Relaxed structures from a DFT study of perovskite SrTiO3 with 1 C for Ti in 8 formula units; stress-free

They can include metastable forms, forms that only their symmetry keeps from distorting, and reference structures, such as a clean host or a free molecule. Many lattices were held, and may come from another functional. Learned potentials proposed many of the starting structures, and made any amorphous part.

A crystal, started in the perovskite structure (Sr8Ti7CO24), loosely relaxed in PBEsol with the lattice free:
{"group": "Cm", "cell": {"a": 11.129, "b": 10.965, "c": 7.792, "beta": 90.96}, "sites": [["C", "2a", 0.1885, 0.5, 0.8436], ["O", "2a", 0.2285, 0.5, 0.4825], ["O", "2a", 0.2388, 0, 0.5003], ["O", "2a", 0.259, 0, 0.9999], ["O", "2a", 0.2683, 0.5, 0.9665], ["O", "4b", 0.027, 0.2647, 0.4977], ["O", "4b", 0.1266, 0.1252, 0.2384], ["O", "4b", 0.1278, 0.375, 0.2151], ["O", "4b", 0.1364, 0.133, 0.7594], ["O", "4b", 0.143, 0.3981, 0.7911], ["O", "4b", 0.3769, 0.1246, 0.2607], ["O", "4b", 0.3785, 0.3747, 0.2599], ["O", "4b", 0.3831, 0.1206, 0.738], ["O", "4b", 0.3909, 0.3692, 0.7169], ["O", "4b", 0.4889, 0.2522, 0.9976], ["Sr", "2a", 0.4807, 0, 0.0198], ["Sr", "2a", 0.4964, 0.5, 0.5021], ["Sr", "2a", 0.4974, 0.5, 0.9965], ["Sr", "2a", 0.499, 0, 0.5071], ["Sr", "4b", 0.2513, 0.2473, 0.0082], ["Sr", "4b", 0.2529, 0.2561, 0.5081], ["Ti", "2a", 0.2442, 0, 0.2602], ["Ti", "2a", 0.245, 0.5, 0.2629], ["Ti", "2a", 0.2505, 0, 0.7543], ["Ti", "4b", 0.0008, 0.2515, 0.2533], ["Ti", "4b", 0.4945, 0.2549, 0.7517]]}

A crystal, started in the perovskite structure (1 C, 24 O, 8 Sr and 7 Ti atoms), relaxed in PBEsol with the lattice free:
40
Lattice="7.8208 0.0536 -0.0322 0.0535 7.7972 -0.0592 -0.0321 -0.0593 7.7999" pbc="T T T"
Sr 0.029 3.888 -0.006
Sr 4.005 7.778 -0.003
Sr 7.703 7.684 0.058
O 1.936 0.003 1.663
O 0.021 1.967 1.659
O 5.862 3.915 1.797
O 3.949 5.884 1.812
Ti 5.866 1.965 1.925
O 2.023 3.905 1.944
Ti 5.83 5.821 1.95
Ti 1.957 5.858 1.904
O 5.947 7.811 1.928
Ti 1.905 1.899 2.012
O 3.938 1.932 1.987
O 0.04 5.802 1.956
O 1.777 1.768 3.726
O 6.176 2.029 3.828
O 5.831 5.75 3.821
O 2.059 6.12 3.812
Sr 7.824 7.809 3.849
Sr 0.035 3.846 3.874
Sr 3.832 3.898 3.855
Sr 3.828 0.084 3.967
O 4.067 2.136 5.561
O 1.885 4.02 5.552
O 5.809 0.017 5.712
O 0.033 6.013 5.734
Ti 5.759 1.951 5.808
O 6.136 3.906 5.846
Ti 1.926 5.723 5.801
O 3.946 5.837 5.826
Ti 5.872 5.833 5.802
O 2.036 0.256 6.103
O 0.322 1.693 6.148
C 1.503 1.351 6.537
O 2.079 2.003 7.496
O 5.742 1.852 7.727
Sr 3.869 3.833 7.715
O 1.908 5.695 7.715
O 5.916 5.878 7.715

A crystal, started in the perovskite structure (1 C, 24 O, 8 Sr and 7 Ti atoms), relaxed in r2SCAN+rVV10 with the lattice free:
40
Lattice="7.8218 0.0496 -0.0367 0.0494 7.8168 -0.0527 -0.0367 -0.0529 7.8051" pbc="T T T"
Sr 0.024 3.901 -0.009
Sr 3.988 7.804 -0.022
Sr 7.706 7.701 0.054
O 1.939 0.008 1.721
O 0.019 1.967 1.686
O 5.866 3.928 1.83
O 3.944 5.895 1.817
Ti 5.87 1.962 1.916
O 2.012 3.919 1.905
Ti 5.832 5.827 1.946
Ti 1.96 5.867 1.904
O 5.93 7.837 1.92
Ti 1.913 1.911 2.015
O 3.935 1.952 1.955
O 0.034 5.827 1.97
O 1.81 1.836 3.733
O 6.148 2.021 3.834
O 5.816 5.799 3.828
O 2.053 6.092 3.826
Sr 7.839 7.832 3.847
Sr 3.841 0.064 3.947
Sr 0.043 3.853 3.896
Sr 3.839 3.882 3.867
O 4.059 2.089 5.597
O 1.917 4.03 5.63
O 5.844 0.016 5.747
O 0.026 5.991 5.739
Ti 5.758 1.947 5.809
O 6.087 3.919 5.831
Ti 1.932 5.741 5.809
Ti 5.871 5.85 5.801
O 3.938 5.892 5.839
O 1.973 0.265 6.059
O 0.309 1.745 6.115
C 1.471 1.362 6.511
O 2.044 1.965 7.497
O 5.765 1.887 7.735
Sr 3.856 3.836 7.711
O 1.897 5.772 7.73
O 5.913 5.878 7.725

A crystal, started in the perovskite structure (1 C, 24 O, 8 Sr and 7 Ti atoms), relaxed in LDA with the lattice free:
40
Lattice="7.7341 0.0558 -0.0286 0.0555 7.7288 -0.0535 -0.0286 -0.0537 7.7107" pbc="T T T"
Sr 0.037 3.861 -0.002
Sr 3.966 7.722 -0.008
Sr 7.631 7.618 0.061
O 0.02 1.935 1.629
O 1.92 0.006 1.652
O 5.805 3.878 1.771
O 3.896 5.817 1.754
Ti 5.815 1.958 1.899
O 1.986 3.871 1.921
Ti 1.956 5.812 1.882
Ti 5.784 5.779 1.925
O 5.867 7.741 1.932
Ti 1.898 1.893 1.989
O 3.889 1.927 1.97
O 7.764 5.817 1.952
O 1.752 1.765 3.698
O 6.12 2.023 3.793
Sr 0.052 3.818 3.846
Sr 3.8 3.857 3.814
O 5.709 5.683 3.791
O 2.066 6.067 3.781
Sr 7.759 7.755 3.805
Sr 3.8 0.089 3.917
O 4.017 2.093 5.497
O 1.895 3.98 5.51
O 5.77 0.016 5.643
O 0.03 5.939 5.633
Ti 5.71 1.937 5.74
Ti 1.923 5.684 5.735
Ti 5.819 5.79 5.733
O 6.05 3.872 5.801
O 3.897 5.817 5.811
O 1.984 0.254 6.026
O 0.307 1.715 6.077
C 1.479 1.356 6.457
O 2.065 1.989 7.414
O 5.677 1.821 7.646
Sr 3.835 3.804 7.619
O 1.835 5.665 7.636
O 5.882 5.836 7.641
